Relaxed structures from a DFT study of the bcc W(110) / 12.3 Cl atoms per nm² / bcc W(110) junction

They can include metastable forms and reference structures, such as a clean host or a free molecule. Learned potentials proposed many of the starting structures, and made any amorphous part.

The stack (Cl7W80), relaxed in r2SCAN under constraints:
87
Lattice="7.7624 0 0 2.5875 7.3185 0 0 0 39" pbc="T T F"
W 3.881 0 6.5
W 1.294 0.915 6.5
W 6.469 1.83 6.5
W 3.881 2.744 6.5
W 1.294 3.659 6.5
W 6.469 4.574 6.5
W 3.881 5.489 6.5
W 9.056 6.404 6.5
W 0 0 8.741
W 5.175 0.915 8.741
W 2.587 1.83 8.741
W 7.762 2.744 8.741
W 5.175 3.659 8.741
W 2.587 4.574 8.741
W 7.762 5.489 8.741
W 5.175 6.404 8.741
W 1.296 0.91 10.981
W 6.47 1.827 10.991
W 3.881 2.745 10.976
W 1.294 3.655 10.994
W 6.474 4.571 10.981
W 3.882 5.485 10.994
W 9.062 6.397 10.98
W 6.467 7.315 10.99
W 5.189 0.895 13.2
W 2.593 1.825 13.233
W 7.766 2.725 13.225
W 5.177 3.651 13.233
W 2.593 4.564 13.248
W 7.772 5.476 13.246
W 5.19 6.391 13.223
W 2.596 7.305 13.247
W 3.905 2.706 15.333
W 1.314 0.946 15.392
W 6.525 1.776 15.414
W 6.431 4.563 15.391
W 9.007 6.469 15.406
W 6.501 7.249 15.41
W 1.329 3.567 15.467
W 3.96 5.431 15.469
Cl 2.155 5.182 17.294
Cl 7.166 3.302 17.379
Cl 4.843 7.14 17.376
Cl 7.29 0.651 19.81
Cl 2.124 2.481 19.807
Cl 4.703 4.307 19.809
Cl 7.295 6.142 19.809
W 5.466 0.486 21.689
W 8.053 2.317 21.695
W 2.879 4.145 21.688
W 5.466 5.977 21.695
W 2.962 1.288 21.772
W 5.549 3.117 21.772
W 8.137 4.947 21.772
W 2.962 6.776 21.772
W 1.643 0.405 23.909
W 6.817 1.325 23.921
W 4.231 2.234 23.908
W 1.642 3.155 23.921
W 6.818 4.064 23.909
W 4.23 4.984 23.921
W 9.406 5.893 23.907
W 6.817 6.814 23.921
W 5.534 0.395 26.154
W 2.943 1.309 26.168
W 8.121 2.225 26.154
W 5.53 3.139 26.168
W 2.946 4.054 26.154
W 8.118 4.969 26.168
W 5.534 5.884 26.154
W 2.943 6.798 26.168
W 1.654 0.39 28.406
W 6.829 1.305 28.406
W 4.241 2.219 28.406
W 1.654 3.134 28.406
W 6.829 4.049 28.406
W 4.241 4.964 28.406
W 9.416 5.879 28.406
W 6.829 6.793 28.406
W 5.535 0.39 30.647
W 2.948 1.305 30.647
W 8.123 2.219 30.647
W 5.535 3.134 30.647
W 2.948 4.049 30.647
W 8.123 4.964 30.647
W 5.535 5.879 30.647
W 2.948 6.793 30.647

The stack (Cl7W80), relaxed in r2SCAN under constraints:
87
Lattice="7.7624 0 0 2.5875 7.3185 0 0 0 39" pbc="T T F"
W 3.881 0 6.5
W 1.294 0.915 6.5
W 6.469 1.83 6.5
W 3.881 2.744 6.5
W 1.294 3.659 6.5
W 6.469 4.574 6.5
W 3.881 5.489 6.5
W 9.056 6.404 6.5
W 0 0 8.741
W 5.175 0.915 8.741
W 2.587 1.83 8.741
W 7.762 2.744 8.741
W 5.175 3.659 8.741
W 2.587 4.574 8.741
W 7.762 5.489 8.741
W 5.175 6.404 8.741
W 1.295 0.909 10.994
W 6.473 1.824 10.979
W 3.882 2.738 10.994
W 1.298 3.654 10.979
W 6.47 4.568 10.994
W 3.886 5.484 10.979
W 9.057 6.398 10.994
W 6.473 7.313 10.979
W 5.185 0.899 13.239
W 2.599 1.808 13.227
W 7.773 2.729 13.239
W 5.186 3.638 13.227
W 2.598 4.558 13.239
W 7.774 5.467 13.227
W 5.185 6.388 13.24
W 2.599 7.297 13.227
W 3.867 0.015 15.376
W 6.454 1.845 15.376
W 9.042 3.675 15.376
W 3.867 5.504 15.377
W 1.362 0.816 15.458
W 3.95 2.646 15.456
W 6.537 4.476 15.456
W 9.125 6.305 15.456
Cl 7.299 0.653 17.342
Cl 2.122 2.479 17.341
Cl 4.71 4.312 17.343
Cl 7.297 6.14 17.342
Cl 4.833 1.654 19.943
Cl 1.955 5.127 19.933
Cl 4.73 7.007 20.028
W 1.231 0.977 21.92
W 6.487 1.758 21.917
W 3.889 2.776 21.932
W 1.338 3.604 21.911
W 3.904 5.397 21.863
W 9.006 6.389 21.933
W 6.537 7.261 21.856
W 6.48 4.534 21.995
W 5.177 0.9 24.103
W 2.583 1.814 24.079
W 7.764 2.722 24.126
W 5.168 3.652 24.094
W 2.579 4.552 24.102
W 7.751 5.479 24.094
W 5.166 6.391 24.078
W 2.584 7.304 24.082
W 1.287 0.905 26.347
W 6.454 1.823 26.337
W 3.871 2.736 26.346
W 9.045 3.654 26.336
W 3.869 5.482 26.332
W 9.048 6.397 26.346
W 6.457 7.312 26.333
W 6.456 4.572 26.351
W 5.162 0.911 28.587
W 2.574 1.825 28.587
W 7.749 2.74 28.587
W 5.162 3.655 28.587
W 2.574 4.57 28.587
W 7.749 5.485 28.587
W 5.162 6.399 28.587
W 10.337 7.314 28.587
W 1.281 0.911 30.827
W 6.456 1.825 30.827
W 3.868 2.74 30.827
W 9.043 3.655 30.827
W 6.456 4.57 30.827
W 3.868 5.485 30.827
W 9.043 6.399 30.827
W 6.456 7.314 30.827

The stack (Cl7W80), relaxed in r2SCAN under constraints:
87
Lattice="7.7624 0 0 2.5875 7.3185 0 0 0 39" pbc="T T F"
W 3.881 0 6.5
W 1.294 0.915 6.5
W 6.469 1.83 6.5
W 3.881 2.744 6.5
W 1.294 3.659 6.5
W 6.469 4.574 6.5
W 3.881 5.489 6.5
W 9.056 6.404 6.5
W 0 0 8.741
W 5.175 0.915 8.741
W 2.587 1.83 8.741
W 7.762 2.744 8.741
W 5.175 3.659 8.741
W 2.587 4.574 8.741
W 7.762 5.489 8.741
W 5.175 6.404 8.741
W 3.879 0.007 10.993
W 1.288 0.921 10.979
W 6.466 1.837 10.994
W 3.876 2.751 10.978
W 9.054 3.667 10.993
W 6.463 4.58 10.979
W 3.879 5.496 10.994
W 9.05 6.41 10.979
W 7.75 0.018 13.241
W 5.161 0.939 13.226
W 2.574 1.848 13.239
W 7.749 2.769 13.227
W 5.162 3.678 13.241
W 2.573 4.598 13.226
W 7.749 5.507 13.239
W 5.161 6.428 13.227
W 1.305 0.903 15.377
W 3.892 2.733 15.377
W 6.479 4.562 15.377
W 9.067 6.392 15.377
W 3.809 0.104 15.453
W 6.396 1.931 15.459
W 8.984 3.763 15.453
W 3.809 5.59 15.46
Cl 5.634 0.27 17.34
Cl 8.22 2.1 17.338
Cl 3.051 3.931 17.342
Cl 5.628 5.757 17.339
Cl 3.164 1.271 19.79
Cl 8.074 4.748 19.789
Cl 3.06 6.631 19.874
W 2.229 5.019 21.701
W 4.861 6.883 21.7
W 7.321 0.604 21.761
W 4.816 1.383 21.759
W 2.216 2.397 21.777
W 7.426 3.228 21.755
W 4.806 4.159 21.835
W 7.333 6.015 21.777
W 3.505 0.525 23.946
W 0.91 1.439 23.922
W 3.494 3.278 23.935
W 8.668 4.178 23.945
W 6.078 5.104 23.936
W 3.494 6.017 23.921
W 8.674 6.928 23.923
W 6.091 2.348 23.969
W 7.376 0.532 26.189
W 4.781 1.45 26.179
W 2.198 2.363 26.188
W 7.372 3.28 26.178
W 4.783 4.198 26.193
W 2.196 5.108 26.174
W 7.375 6.023 26.188
W 4.784 6.938 26.175
W 3.489 0.538 28.428
W 0.902 1.453 28.428
W 6.077 2.368 28.428
W 3.489 3.282 28.428
W 8.664 4.197 28.428
W 6.077 5.112 28.428
W 3.489 6.027 28.428
W 8.664 6.942 28.428
W 7.37 0.538 30.669
W 4.783 1.453 30.669
W 2.196 2.368 30.669
W 7.37 3.282 30.669
W 4.783 4.197 30.669
W 2.196 5.112 30.669
W 7.37 6.027 30.669
W 4.783 6.942 30.669

The stack (Cl7W80), relaxed in r2SCAN under constraints:
87
Lattice="7.7624 0 0 2.5875 7.3185 0 0 0 39" pbc="T T F"
W 3.881 0 6.5
W 1.294 0.915 6.5
W 6.469 1.83 6.5
W 3.881 2.744 6.5
W 1.294 3.659 6.5
W 6.469 4.574 6.5
W 3.881 5.489 6.5
W 9.056 6.404 6.5
W 0 0 8.741
W 5.175 0.915 8.741
W 2.587 1.83 8.741
W 7.762 2.744 8.741
W 5.175 3.659 8.741
W 2.587 4.574 8.741
W 7.762 5.489 8.741
W 5.175 6.404 8.741
W 3.885 0.002 10.986
W 1.289 0.915 10.983
W 6.474 1.831 10.983
W 3.878 2.743 10.986
W 1.296 3.661 10.985
W 6.469 4.574 10.986
W 3.882 5.49 10.986
W 9.054 6.403 10.985
W 0.003 0.002 13.23
W 5.174 0.898 13.223
W 2.589 1.847 13.223
W 7.759 2.744 13.228
W 5.182 3.658 13.206
W 2.575 4.585 13.248
W 7.774 5.481 13.249
W 5.168 6.407 13.207
W 3.903 0.028 15.403
W 1.298 0.873 15.371
W 6.465 1.874 15.372
W 3.863 2.717 15.395
W 6.422 4.605 15.357
W 3.929 5.461 15.358
W 1.297 3.631 15.522
W 9.05 6.439 15.529
Cl 7.165 3.342 17.348
Cl 3.192 6.727 17.349
Cl 2.764 3.22 17.547
Cl 7.592 6.879 17.568
Cl 2.277 0.914 20.236
Cl 5.032 2.866 20.241
Cl 9.244 4.968 20.238
W 3.204 2.522 22.051
W 8.343 6.241 22.145
W 0.614 0.771 22.168
W 5.88 1.56 22.158
W 8.395 3.471 22.203
W 5.721 4.386 22.17
W 3.179 5.276 22.199
W 5.815 7.003 22.155
W 4.49 0.713 24.313
W 1.906 1.614 24.333
W 4.503 3.452 24.334
W 1.918 4.349 24.327
W 4.509 6.192 24.348
W 7.081 2.52 24.35
W 7.093 5.282 24.354
W 9.665 7.1 24.353
W 0.621 0.699 26.585
W 5.791 1.612 26.582
W 3.208 2.527 26.577
W 8.384 3.439 26.587
W 5.794 4.358 26.585
W 3.208 5.269 26.587
W 8.386 6.183 26.575
W 5.795 7.104 26.582
W 4.502 0.696 28.828
W 1.915 1.611 28.828
W 7.09 2.526 28.828
W 4.502 3.441 28.828
W 1.915 4.355 28.828
W 7.09 5.27 28.828
W 4.502 6.185 28.828
W 9.677 7.1 28.828
W 0.621 0.696 31.068
W 5.796 1.611 31.068
W 3.209 2.526 31.068
W 8.384 3.441 31.068
W 5.796 4.355 31.068
W 3.209 5.27 31.068
W 8.384 6.185 31.068
W 5.796 7.1 31.068

The stack (Cl7W79), relaxed in r2SCAN under constraints:
86
Lattice="7.7624 0 0 2.5875 7.3185 0 0 0 39" pbc="T T F"
W 3.881 0 6.5
W 1.294 0.915 6.5
W 6.469 1.83 6.5
W 3.881 2.744 6.5
W 1.294 3.659 6.5
W 6.469 4.574 6.5
W 3.881 5.489 6.5
W 9.056 6.404 6.5
W 0 0 8.741
W 5.175 0.915 8.741
W 2.587 1.83 8.741
W 7.762 2.744 8.741
W 5.175 3.659 8.741
W 2.587 4.574 8.741
W 7.762 5.489 8.741
W 5.175 6.404 8.741
W 3.878 0.002 10.98
W 1.286 0.912 10.985
W 6.47 1.835 10.979
W 3.88 2.747 10.99
W 1.298 3.665 10.991
W 6.474 4.582 10.985
W 3.876 5.488 10.992
W 9.058 6.401 10.991
W 0.004 0.013 13.245
W 5.191 0.894 13.22
W 2.596 1.861 13.204
W 7.768 2.76 13.199
W 5.144 3.657 13.202
W 7.752 5.488 13.246
W 5.159 6.404 13.2
W 2.57 4.599 13.3
W 3.81 0.02 15.339
W 6.484 1.91 15.345
W 1.292 0.968 15.376
W 3.912 2.703 15.381
W 6.426 4.59 15.374
W 9.024 3.6 15.496
W 3.952 5.502 15.487
Cl 4.997 1.175 17.235
Cl 3.029 3.946 17.291
Cl 7.814 4.906 17.3
Cl 3.146 7.067 17.304
Cl 2.608 1.611 20.161
Cl 5.375 3.566 20.156
Cl 8.741 6.842 20.166
W 4.437 1.963 21.985
W 1.92 0.097 22.102
W 7.009 1.014 22.139
W 1.764 2.923 22.088
W 7.03 3.714 22.101
W 4.416 4.797 22.084
W 9.649 5.562 22.076
W 7.05 6.527 22.136
W 3.152 3.772 24.245
W 5.724 0.135 24.262
W 3.139 1.033 24.268
W 8.324 1.964 24.283
W 5.736 2.871 24.267
W 8.328 4.703 24.285
W 5.72 5.611 24.281
W 3.137 6.52 24.286
W 1.848 0.127 26.519
W 7.02 1.046 26.521
W 4.433 1.958 26.51
W 1.851 2.873 26.515
W 7.021 3.787 26.519
W 4.434 4.699 26.516
W 9.606 5.621 26.508
W 7.021 6.535 26.521
W 5.727 0.131 28.762
W 3.139 1.045 28.762
W 8.314 1.96 28.762
W 5.727 2.875 28.762
W 3.139 3.79 28.762
W 8.314 4.705 28.762
W 5.727 5.62 28.762
W 3.139 6.534 28.762
W 1.846 0.131 31.002
W 7.021 1.045 31.002
W 4.433 1.96 31.002
W 1.846 2.875 31.002
W 7.021 3.79 31.002
W 4.433 4.705 31.002
W 9.608 5.62 31.002
W 7.021 6.534 31.002

The stack (Cl7W80), relaxed in r2SCAN under constraints:
87
Lattice="7.7624 0 0 2.5875 7.3185 0 0 0 39" pbc="T T F"
W 3.881 0 6.5
W 1.294 0.915 6.5
W 6.469 1.83 6.5
W 3.881 2.744 6.5
W 1.294 3.659 6.5
W 6.469 4.574 6.5
W 3.881 5.489 6.5
W 9.056 6.404 6.5
W 0 0 8.741
W 5.175 0.915 8.741
W 2.587 1.83 8.741
W 7.762 2.744 8.741
W 5.175 3.659 8.741
W 2.587 4.574 8.741
W 7.762 5.489 8.741
W 5.175 6.404 8.741
W 3.877 0 10.983
W 1.299 0.916 10.983
W 6.466 1.828 10.986
W 3.884 2.746 10.985
W 1.294 3.659 10.986
W 6.47 4.575 10.986
W 3.88 5.488 10.985
W 9.061 6.406 10.986
W 5.179 0.933 13.224
W 2.586 1.83 13.23
W 7.771 2.743 13.206
W 5.165 3.67 13.248
W 2.602 4.566 13.248
W 7.757 5.493 13.206
W 5.18 6.407 13.229
W 2.588 7.303 13.225
W 1.291 0.959 15.372
W 6.448 1.805 15.403
W 9.009 3.693 15.354
W 6.518 4.545 15.358
W 9.081 6.429 15.403
W 6.476 7.278 15.37
W 3.888 2.714 15.528
W 3.881 5.52 15.525
Cl 1.985 2.438 17.339
Cl 5.795 5.817 17.348
Cl 5.335 2.264 17.568
Cl 2.443 5.965 17.563
Cl 2.231 0.995 20.546
Cl 5.603 4.284 20.558
Cl 8.351 6.236 20.558
W 6.535 5.885 22.374
W 6.467 0.431 22.488
W 3.923 1.321 22.519
W 1.326 2.282 22.459
W 6.56 3.048 22.472
W 3.944 4.132 22.487
W 9.209 4.922 22.474
W 3.963 6.833 22.522
W 2.663 0.394 24.646
W 7.823 4.074 24.63
W 7.839 1.326 24.671
W 5.255 2.236 24.666
W 2.647 3.144 24.67
W 5.238 4.977 24.652
W 2.65 5.883 24.668
W 7.836 6.814 24.653
W 6.541 0.402 26.904
W 3.954 1.313 26.906
W 1.37 2.227 26.893
W 6.541 3.149 26.9
W 3.954 4.061 26.903
W 9.124 4.975 26.9
W 6.542 5.89 26.895
W 3.955 6.802 26.905
W 2.662 0.4 29.146
W 7.837 1.315 29.146
W 5.249 2.23 29.146
W 2.662 3.145 29.146
W 7.837 4.059 29.146
W 5.249 4.974 29.146
W 2.662 5.889 29.146
W 7.837 6.804 29.146
W 6.543 0.4 31.387
W 3.956 1.315 31.387
W 1.368 2.23 31.387
W 6.543 3.145 31.387
W 3.956 4.059 31.387
W 9.131 4.974 31.387
W 6.543 5.889 31.387
W 3.956 6.804 31.387

The stack (Cl7W80), relaxed in r2SCAN under constraints:
87
Lattice="7.7624 0 0 2.5875 7.3185 0 0 0 39" pbc="T T F"
W 3.881 0 6.5
W 1.294 0.915 6.5
W 6.469 1.83 6.5
W 3.881 2.744 6.5
W 1.294 3.659 6.5
W 6.469 4.574 6.5
W 3.881 5.489 6.5
W 9.056 6.404 6.5
W 0 0 8.741
W 5.175 0.915 8.741
W 2.587 1.83 8.741
W 7.762 2.744 8.741
W 5.175 3.659 8.741
W 2.587 4.574 8.741
W 7.762 5.489 8.741
W 5.175 6.404 8.741
W 1.289 0.914 10.987
W 6.468 1.829 10.977
W 3.882 2.749 10.993
W 9.055 3.665 10.981
W 6.468 4.576 10.989
W 3.878 5.491 10.988
W 9.056 6.403 10.999
W 6.47 7.314 10.976
W 7.76 0.004 13.244
W 5.173 0.908 13.218
W 2.583 1.828 13.181
W 7.767 2.761 13.213
W 5.165 3.663 13.211
W 5.164 6.393 13.234
W 2.576 4.598 13.27
W 7.761 5.495 13.258
W 3.886 0.091 15.344
W 6.433 1.822 15.325
W 1.27 0.939 15.405
W 3.853 2.782 15.385
W 1.298 3.568 15.372
W 3.919 5.494 15.434
W 6.451 4.561 15.462
W 9.037 6.44 15.624
Cl 5.373 0.593 17.382
Cl 4.688 4.074 17.41
Cl 8.201 4.698 17.36
Cl 3.204 6.888 17.405
Cl 8.27 2.586 20.305
Cl 5.547 6.166 20.308
Cl 4.665 2.051 20.396
W 3.804 0.482 22.225
W 6.427 2.338 22.227
W 1.233 1.364 22.334
W 8.977 4.141 22.301
W 6.458 5.056 22.33
W 3.843 6.002 22.303
W 3.801 3.278 22.365
W 9.056 6.82 22.359
W 7.713 0.483 24.482
W 5.128 1.398 24.478
W 2.553 2.297 24.474
W 7.728 3.226 24.496
W 5.139 4.126 24.473
W 2.536 5.063 24.514
W 7.714 5.974 24.479
W 5.126 6.874 24.495
W 3.839 0.477 26.723
W 1.248 1.392 26.738
W 6.426 2.306 26.722
W 3.839 3.218 26.735
W 9.012 4.134 26.721
W 6.425 5.053 26.738
W 3.841 5.965 26.721
W 9.01 6.883 26.747
W 7.72 0.475 28.975
W 5.132 1.39 28.975
W 2.545 2.305 28.975
W 7.72 3.22 28.975
W 5.132 4.135 28.975
W 2.545 5.049 28.975
W 7.72 5.964 28.975
W 5.132 6.879 28.975
W 3.838 0.475 31.216
W 1.251 1.39 31.216
W 6.426 2.305 31.216
W 3.838 3.22 31.216
W 9.013 4.135 31.216
W 6.426 5.049 31.216
W 3.838 5.964 31.216
W 9.013 6.879 31.216

The stack (Cl7W79), relaxed in r2SCAN under constraints:
86
Lattice="7.7624 0 0 2.5875 7.3185 0 0 0 39" pbc="T T F"
W 3.881 0 6.5
W 1.294 0.915 6.5
W 6.469 1.83 6.5
W 3.881 2.744 6.5
W 1.294 3.659 6.5
W 6.469 4.574 6.5
W 3.881 5.489 6.5
W 9.056 6.404 6.5
W 0 0 8.741
W 5.175 0.915 8.741
W 2.587 1.83 8.741
W 7.762 2.744 8.741
W 5.175 3.659 8.741
W 2.587 4.574 8.741
W 7.762 5.489 8.741
W 5.175 6.404 8.741
W 3.881 0 10.973
W 1.293 0.915 10.998
W 6.467 1.83 10.973
W 3.88 2.745 10.998
W 9.055 3.659 10.972
W 6.468 4.574 10.998
W 3.881 5.489 10.972
W 9.055 6.404 10.998
W 5.173 0.915 13.237
W 2.579 1.837 13.218
W 7.761 2.744 13.237
W 5.177 3.653 13.221
W 2.585 4.575 13.236
W 7.756 5.495 13.22
W 5.173 6.405 13.237
W 2.592 7.312 13.219
W 3.865 0.021 15.342
W 6.48 1.81 15.341
W 9.044 3.675 15.342
W 3.889 5.474 15.342
W 1.292 0.915 15.494
W 3.875 2.742 15.485
W 6.467 4.576 15.485
W 9.055 6.406 15.488
Cl 2.053 2.558 17.411
Cl 5.663 2.943 17.385
Cl 7.264 6.21 17.388
Cl 3.11 6.591 17.408
Cl 6.681 2.606 20.628
Cl 3.261 4.453 20.687
Cl 6.046 6.401 20.709
W 2.418 0.42 22.508
W 7.666 1.202 22.514
W 5.063 2.148 22.524
W 2.434 3.041 22.499
W 7.627 3.969 22.533
W 2.382 5.883 22.509
W 7.668 6.748 22.499
W 6.34 0.356 24.702
W 3.726 1.252 24.668
W 1.139 2.165 24.703
W 6.312 3.109 24.659
W 3.736 3.978 24.652
W 8.926 4.93 24.669
W 6.351 5.829 24.654
W 3.759 6.723 24.653
W 2.443 0.345 26.914
W 7.616 1.264 26.91
W 5.031 2.174 26.918
W 2.45 3.095 26.906
W 7.621 4.005 26.918
W 5.035 4.916 26.906
W 2.447 5.835 26.913
W 7.613 6.746 26.906
W 6.325 0.347 29.155
W 3.737 1.262 29.155
W 1.15 2.177 29.155
W 6.325 3.091 29.155
W 3.737 4.006 29.155
W 8.912 4.921 29.155
W 6.325 5.836 29.155
W 3.737 6.751 29.155
W 2.443 0.347 31.395
W 7.618 1.262 31.395
W 5.031 2.177 31.395
W 2.443 3.091 31.395
W 7.618 4.006 31.395
W 5.031 4.921 31.395
W 2.443 5.836 31.395
W 7.618 6.751 31.395

The stack (Cl7W79), relaxed in r2SCAN under constraints:
86
Lattice="7.7624 0 0 2.5875 7.3185 0 0 0 39" pbc="T T F"
W 3.881 0 6.5
W 1.294 0.915 6.5
W 6.469 1.83 6.5
W 3.881 2.744 6.5
W 1.294 3.659 6.5
W 6.469 4.574 6.5
W 3.881 5.489 6.5
W 9.056 6.404 6.5
W 0 0 8.741
W 5.175 0.915 8.741
W 2.587 1.83 8.741
W 7.762 2.744 8.741
W 5.175 3.659 8.741
W 2.587 4.574 8.741
W 7.762 5.489 8.741
W 5.175 6.404 8.741
W 3.891 0.004 10.983
W 1.298 0.914 10.98
W 6.469 1.834 10.991
W 3.888 2.747 10.99
W 9.052 3.653 10.984
W 6.468 4.57 10.991
W 3.885 5.488 10.99
W 9.058 6.399 10.981
W 7.747 0.024 13.227
W 5.17 0.901 13.236
W 2.604 1.832 13.197
W 7.781 2.75 13.247
W 2.621 4.581 13.201
W 7.761 5.478 13.202
W 5.164 6.374 13.2
W 5.199 3.634 13.298
W 1.379 0.901 15.353
W 1.347 3.664 15.373
W 3.857 5.524 15.377
W 9.055 6.34 15.363
W 6.456 7.273 15.366
W 3.84 2.742 15.472
W 6.509 4.633 15.494
Cl 4.818 1.138 17.204
Cl 2.836 7.03 17.242
Cl 7.713 3.278 17.277
Cl 4.737 4.278 17.299
Cl 6.755 1.261 20.127
Cl 2.563 1.714 20.103
Cl 9.402 5.416 20.108
W 8.485 6.89 21.95
W 0.767 1.425 21.983
W 3.36 0.4 22.063
W 5.917 2.386 22.117
W 3.359 3.179 22.062
W 8.508 4.162 22.119
W 5.905 5.062 22.111
W 3.358 5.874 22.074
W 7.214 0.467 24.209
W 4.633 1.382 24.231
W 2.053 2.309 24.245
W 2.042 5.054 24.238
W 4.627 6.897 24.235
W 7.217 3.196 24.261
W 4.636 4.154 24.276
W 7.222 5.96 24.257
W 3.336 0.48 26.489
W 0.75 1.392 26.486
W 5.926 2.303 26.488
W 3.336 3.221 26.484
W 8.517 4.136 26.496
W 5.926 5.053 26.488
W 3.336 5.971 26.492
W 8.515 6.881 26.481
W 7.221 0.479 28.733
W 4.633 1.394 28.733
W 2.046 2.309 28.733
W 7.221 3.223 28.733
W 4.633 4.138 28.733
W 2.046 5.053 28.733
W 7.221 5.968 28.733
W 4.633 6.883 28.733
W 3.339 0.479 30.974
W 0.752 1.394 30.974
W 5.927 2.309 30.974
W 3.339 3.223 30.974
W 8.514 4.138 30.974
W 5.927 5.053 30.974
W 3.339 5.968 30.974
W 8.514 6.883 30.974

The stack (Cl7W79), relaxed in r2SCAN under constraints:
86
Lattice="7.7624 0 0 2.5875 7.3185 0 0 0 39" pbc="T T F"
W 3.881 0 6.5
W 1.294 0.915 6.5
W 6.469 1.83 6.5
W 3.881 2.744 6.5
W 1.294 3.659 6.5
W 6.469 4.574 6.5
W 3.881 5.489 6.5
W 9.056 6.404 6.5
W 0 0 8.741
W 5.175 0.915 8.741
W 2.587 1.83 8.741
W 7.762 2.744 8.741
W 5.175 3.659 8.741
W 2.587 4.574 8.741
W 7.762 5.489 8.741
W 5.175 6.404 8.741
W 3.88 0.005 10.993
W 1.289 0.919 10.978
W 6.467 1.835 10.993
W 3.877 2.749 10.978
W 9.055 3.665 10.994
W 6.464 4.578 10.979
W 3.88 5.494 10.993
W 9.051 6.408 10.979
W 7.751 0.014 13.238
W 5.163 0.936 13.226
W 2.577 1.844 13.238
W 7.751 2.766 13.226
W 5.164 3.674 13.239
W 2.575 4.595 13.227
W 7.751 5.504 13.239
W 5.163 6.423 13.226
W 1.309 0.895 15.372
W 3.894 2.729 15.377
W 6.482 4.558 15.378
W 9.069 6.387 15.376
W 3.811 0.097 15.456
W 6.399 1.929 15.453
W 8.988 3.759 15.454
W 3.812 5.585 15.458
Cl 5.629 0.272 17.336
Cl 8.23 2.085 17.331
Cl 3.054 3.917 17.348
Cl 5.64 5.75 17.348
Cl 6.689 3.068 20.301
Cl 2.377 1.206 20.355
Cl 9.909 6.567 20.373
W 5.748 1.701 22.212
W 3.173 2.629 22.177
W 8.307 3.521 22.203
W 5.705 4.468 22.191
W 3.19 5.248 22.184
W 8.291 6.242 22.176
W 5.818 7.104 22.186
W 4.443 0.74 24.348
W 1.871 1.692 24.33
W 7.057 2.561 24.339
W 1.881 4.418 24.346
W 4.436 6.265 24.332
W 9.607 7.16 24.332
W 4.467 3.505 24.381
W 7.03 5.314 24.381
W 0.571 0.755 26.585
W 5.746 1.666 26.598
W 3.155 2.576 26.585
W 8.337 3.498 26.598
W 5.751 4.407 26.589
W 3.162 5.327 26.593
W 8.342 6.244 26.586
W 5.746 7.155 26.593
W 4.453 0.752 28.835
W 1.866 1.667 28.835
W 7.041 2.582 28.835
W 4.453 3.497 28.835
W 1.866 4.411 28.835
W 7.041 5.326 28.835
W 4.453 6.241 28.835
W 9.628 7.156 28.835
W 0.572 0.752 31.076
W 5.747 1.667 31.076
W 3.16 2.582 31.076
W 8.334 3.497 31.076
W 5.747 4.411 31.076
W 3.16 5.326 31.076
W 8.334 6.241 31.076
W 5.747 7.156 31.076

The stack (Cl7W80), relaxed in r2SCAN under constraints:
87
Lattice="7.7624 0 0 2.5875 7.3185 0 0 0 39" pbc="T T F"
W 3.881 0 6.5
W 1.294 0.915 6.5
W 6.469 1.83 6.5
W 3.881 2.744 6.5
W 1.294 3.659 6.5
W 6.469 4.574 6.5
W 3.881 5.489 6.5
W 9.056 6.404 6.5
W 0 0 8.741
W 5.175 0.915 8.741
W 2.587 1.83 8.741
W 7.762 2.744 8.741
W 5.175 3.659 8.741
W 2.587 4.574 8.741
W 7.762 5.489 8.741
W 5.175 6.404 8.741
W 1.293 0.914 10.982
W 6.467 1.828 10.995
W 3.882 2.74 10.983
W 9.055 3.658 10.992
W 6.47 4.573 10.975
W 3.883 5.49 10.992
W 9.057 6.407 10.979
W 6.47 7.316 10.995
W 2.592 1.818 13.232
W 7.764 2.741 13.217
W 5.16 3.656 13.226
W 2.588 4.585 13.194
W 7.762 5.493 13.227
W 5.184 6.399 13.224
W 5.178 0.911 13.252
W 2.601 7.312 13.251
W 3.857 2.815 15.338
W 6.475 4.615 15.338
W 1.336 0.855 15.38
W 1.292 3.605 15.372
W 9.061 6.309 15.377
W 3.884 0.041 15.491
W 6.485 1.867 15.498
W 3.845 5.488 15.569
Cl 7.379 5.891 17.327
Cl 4.716 1.75 17.374
Cl 8.292 2.14 17.359
Cl 3.816 5.537 17.92
Cl 1.943 2.98 20.623
Cl 6.829 6.44 20.643
Cl 7.005 0.988 20.713
W 1.038 1.249 22.543
W 8.754 6.701 22.539
W 3.507 0.384 22.62
W 6.087 2.286 22.6
W 3.581 3.065 22.599
W 8.746 4.08 22.614
W 6.192 4.909 22.598
W 3.571 5.843 22.676
W 7.435 0.382 24.76
W 4.852 1.293 24.763
W 2.269 2.209 24.786
W 7.438 3.122 24.761
W 4.856 4.03 24.808
W 2.259 4.961 24.774
W 7.434 5.861 24.784
W 4.843 6.787 24.776
W 3.553 0.387 27.027
W 0.962 1.302 27.015
W 6.141 2.214 27.029
W 3.546 3.132 27.018
W 8.726 4.045 27.027
W 6.137 4.962 27.018
W 3.548 5.88 27.033
W 8.724 6.79 27.014
W 7.43 0.39 29.268
W 4.842 1.305 29.268
W 2.255 2.22 29.268
W 7.43 3.134 29.268
W 4.842 4.049 29.268
W 2.255 4.964 29.268
W 7.43 5.879 29.268
W 4.842 6.794 29.268
W 3.548 0.39 31.508
W 0.961 1.305 31.508
W 6.136 2.22 31.508
W 3.548 3.134 31.508
W 8.723 4.049 31.508
W 6.136 4.964 31.508
W 3.548 5.879 31.508
W 8.723 6.794 31.508
